Relaxed structures: monolayer SnO on ZrSiS

The learned potential PET-MAD placed the sheet on the contact. DFT then relaxed the sheet and the contact's outer planes.

The sheet on a slab of the contact (O16S36Si36Sn16Zr36), relaxed in r2SCAN+rVV10:
140
Lattice="7.5097 7.5097 0 -7.5097 7.5097 0 0 0 34.4556" pbc="T T F"
S 0 2.503 7.002
S -2.503 5.007 7.002
S 2.503 5.007 7.002
S -5.006 7.51 7.002
S 0 7.51 7.002
S 5.006 7.51 7.002
S -2.503 10.013 7.002
S 2.503 10.013 7.002
S 0 12.516 7.002
Zr 0 0 7.983
Zr -2.503 2.503 7.983
Zr 2.503 2.503 7.983
Zr -5.006 5.007 7.983
Zr 0 5.007 7.983
Zr 5.006 5.006 7.983
Zr -2.503 7.51 7.983
Zr 2.503 7.51 7.983
Zr 0 10.013 7.983
Si -1.252 1.252 10.147
Si 1.252 1.252 10.147
Si -3.755 3.755 10.147
Si -1.252 3.755 10.147
Si 1.252 3.755 10.147
Si 3.755 3.755 10.147
Si -6.258 6.258 10.147
Si -3.755 6.258 10.147
Si -1.252 6.258 10.147
Si 1.252 6.258 10.147
Si 3.755 6.258 10.147
Si 6.258 6.258 10.147
Si -3.755 8.761 10.147
Si -1.252 8.761 10.147
Si 1.252 8.761 10.147
Si 3.755 8.761 10.147
Si -1.252 11.265 10.147
Si 1.252 11.265 10.147
Zr 0 2.503 12.337
Zr -2.503 5.007 12.337
Zr 2.503 5.007 12.337
Zr -5.006 7.51 12.337
Zr 0 7.51 12.337
Zr 5.006 7.51 12.337
Zr -2.503 10.013 12.337
Zr 2.503 10.013 12.337
Zr 0 12.516 12.337
S 0 0 13.213
S -2.503 2.503 13.213
S 2.503 2.503 13.213
S -5.006 5.007 13.213
S 0 5.007 13.213
S 5.006 5.006 13.213
S -2.503 7.51 13.213
S 2.503 7.51 13.213
S 0 10.013 13.213
S 0 2.503 15.19
S -2.503 5.007 15.19
S 2.503 5.007 15.19
S -5.006 7.51 15.19
S 0 7.51 15.19
S 5.006 7.51 15.19
S -2.503 10.013 15.19
S 2.503 10.013 15.19
S 0 12.516 15.19
Zr 0 0 16.065
Zr -2.503 2.503 16.065
Zr 2.503 2.503 16.065
Zr -5.006 5.007 16.065
Zr 0 5.007 16.065
Zr 5.006 5.006 16.065
Zr -2.503 7.51 16.065
Zr 2.503 7.51 16.065
Zr 0 10.013 16.065
Si -1.251 1.252 18.256
Si 1.251 1.252 18.256
Si -3.755 3.755 18.255
Si -1.251 3.755 18.256
Si 1.251 3.754 18.256
Si 3.755 3.755 18.255
Si -6.258 6.258 18.255
Si -3.755 6.258 18.253
Si -1.251 6.258 18.255
Si 1.251 6.258 18.255
Si 3.755 6.258 18.253
Si 6.258 6.258 18.255
Si -3.755 8.762 18.255
Si -1.252 8.761 18.256
Si 1.252 8.761 18.256
Si 3.755 8.761 18.255
Si -1.252 11.265 18.256
Si 1.252 11.265 18.256
Zr 0 2.503 20.417
Zr -2.506 5.009 20.421
Zr 2.505 5.009 20.421
Zr -5.005 7.507 20.421
Zr 0 7.51 20.418
Zr 5.004 7.507 20.421
Zr -2.503 10.013 20.418
Zr 2.503 10.013 20.418
Zr 0 12.516 20.418
S -4.997 5.016 21.374
S 0 5.011 21.397
S 4.997 5.016 21.375
S -2.513 7.5 21.376
S 2.512 7.5 21.374
S -5.003 10.012 21.395
S 0 10.013 21.419
S 5.002 10.013 21.397
S 0 15.015 21.397
Sn -1.971 4.472 24.612
Sn 1.974 4.462 24.607
Sn -5.531 8.036 24.606
Sn 5.533 8.027 24.61
Sn -1.771 8.219 24.935
Sn 1.803 8.21 24.939
Sn -1.777 11.795 24.934
Sn 1.808 11.806 24.939
O -0.003 0.6 25.608
O -1.9 2.493 25.613
O 1.893 2.492 25.619
O -0.002 4.383 25.615
O 3.762 4.361 25.93
O 1.88 6.238 25.941
O 5.639 6.244 25.943
O -5.622 6.265 25.945
O -1.862 6.258 25.941
O -3.74 8.14 25.929
O -3.743 4.382 25.956
O 3.759 8.121 25.955
O 1.896 10.01 26.24
O 0.018 11.893 26.245
O 0.019 8.125 26.254
O -1.861 10.009 26.25
Sn -0.002 2.491 26.756
Sn 0.008 6.093 27.1
Sn 3.76 6.237 27.118
Sn -3.742 6.265 27.118
Sn -3.898 10.005 27.094
Sn 3.917 10.006 27.103
Sn 0.007 13.919 27.097
Sn 0.018 10.01 27.435
